Relaxed structures: Fm-3m NaBr(110) on R-3m Ba3Nb2O8(01-12)

2 cells of NaBr(110) on 1 of Ba3Nb2O8(01-12), with [001] along [2-1-10]; the film is strained by +2.0% and −5.0% in the plane and +2.2% along its normal. The learned potential PET-MAD placed the film on the substrate, for up to three pairs of terminations. DFT then relaxed up to 6 Å on each side of the interface, with the rest of the substrate held and the rest of the film rigid, and the same atoms of each slab alone.

The interface (12 Ba, 18 Br, 18 Na, 8 Nb and 32 O atoms), relaxed in r2SCAN+rVV10:
88
Lattice="6.0061 0 0 0 7.9162 0 0 0 51.2" pbc="T T F"
O 5.458 5.894 6.858
Ba 3.135 4.947 7.434
O 5.462 0.849 7.825
Nb 5.957 7.051 8.192
O 1.791 6.821 8.66
O 1.66 3.398 9.023
O 4.47 3.59 9.155
Ba 3.26 1.135 9.302
O 4.791 6.671 9.603
Nb 0.084 3.256 10.007
O 5.942 1.651 10.905
Ba 3.021 5.156 11.05
O 0.237 4.549 11.323
O 2.933 7.822 11.659
Ba 6.002 7.215 12.014
O 3.044 2.883 12.215
Nb 3.003 1.216 12.98
O 1.495 5.683 13.692
O 4.511 5.683 13.692
Ba 0 3.359 13.864
O 1.495 1.036 14.036
O 4.511 1.036 14.036
Nb 3.003 5.503 14.749
O 3.003 3.849 15.554
Ba 0 7.45 15.728
O 3.003 6.827 16.04
O 0 2.17 16.364
Ba 3.003 1.547 16.676
O 0 5.148 16.85
Nb 0 3.494 17.656
O 1.508 0.045 18.368
O 4.498 0.045 18.368
Ba 3.003 5.638 18.54
O 1.508 3.314 18.712
O 4.498 3.314 18.712
Nb 0 7.781 19.424
O 0.006 6.098 20.146
Ba 3.003 1.806 20.403
O 5.942 1.165 20.754
O 3.156 4.461 21.061
Ba 6.002 3.846 21.346
O 2.867 7.406 21.505
Nb 3.059 5.783 22.354
O 1.696 2.34 22.87
Ba 0.239 0.009 23.196
O 1.484 5.525 23.285
O 4.647 5.69 23.306
O 4.704 2.271 23.463
Nb 2.978 2.097 24.189
O 2.593 0.431 24.868
Ba 0.043 4.151 24.924
O 2.676 3.403 25.446
Na 2.782 6.985 26.698
Br 5.763 6.578 27.023
Br 5.664 2.417 27.504
Na 2.682 2.641 27.535
Br 2.719 0.523 29.367
Na 5.703 4.606 29.376
Br 2.702 4.686 29.381
Na 5.731 0.465 29.464
Na 2.717 2.598 31.487
Br 5.719 2.569 31.524
Na 2.711 6.538 31.567
Br 5.713 6.506 31.562
Br 2.714 0.593 33.668
Na 5.717 0.593 33.668
Br 2.714 4.551 33.668
Na 5.717 4.551 33.668
Na 2.714 2.572 35.797
Br 5.717 2.572 35.797
Na 2.714 6.53 35.797
Br 5.717 6.53 35.797
Br 2.714 0.593 37.925
Na 5.717 0.593 37.925
Br 2.714 4.551 37.925
Na 5.717 4.551 37.925
Na 2.709 2.573 40.021
Na 2.709 6.531 40.021
Br 5.716 2.571 40.07
Br 5.716 6.529 40.07
Br 2.714 0.594 42.147
Br 2.714 4.552 42.147
Na 5.723 0.596 42.263
Na 5.723 4.554 42.263
Na 2.716 2.573 44.144
Na 2.716 6.531 44.144
Br 5.719 2.571 44.354
Br 5.719 6.529 44.354

The strained slab of Fm-3m NaBr(110) alone (18 Br and 18 Na atoms), relaxed in r2SCAN+rVV10:
36
Lattice="6.0061 0 0 0 7.9162 0 0 0 30.24" pbc="T T F"
Br 5.714 2.587 6.562
Br 5.727 6.545 6.562
Na 2.711 2.591 6.768
Na 2.728 6.547 6.769
Na 5.721 4.568 8.647
Na 5.722 0.604 8.65
Br 2.715 0.61 8.768
Br 2.716 4.569 8.769
Br 5.718 6.548 10.849
Na 2.716 2.591 10.895
Br 5.72 2.588 10.852
Na 2.716 6.55 10.897
Br 2.717 0.611 12.992
Na 5.72 0.611 12.992
Br 2.717 4.569 12.992
Na 5.72 4.569 12.992
Na 2.717 2.59 15.121
Br 5.72 2.59 15.121
Na 2.717 6.548 15.121
Br 5.72 6.548 15.121
Br 2.717 0.611 17.249
Na 5.72 0.611 17.249
Br 2.717 4.569 17.249
Na 5.72 4.569 17.249
Na 2.713 2.591 19.345
Na 2.713 6.55 19.345
Br 5.72 2.589 19.394
Br 5.72 6.547 19.394
Br 2.717 0.612 21.471
Br 2.717 4.57 21.471
Na 5.726 0.614 21.587
Na 5.726 4.572 21.587
Na 2.719 2.591 23.468
Na 2.719 6.549 23.468
Br 5.723 2.589 23.678
Br 5.723 6.547 23.678
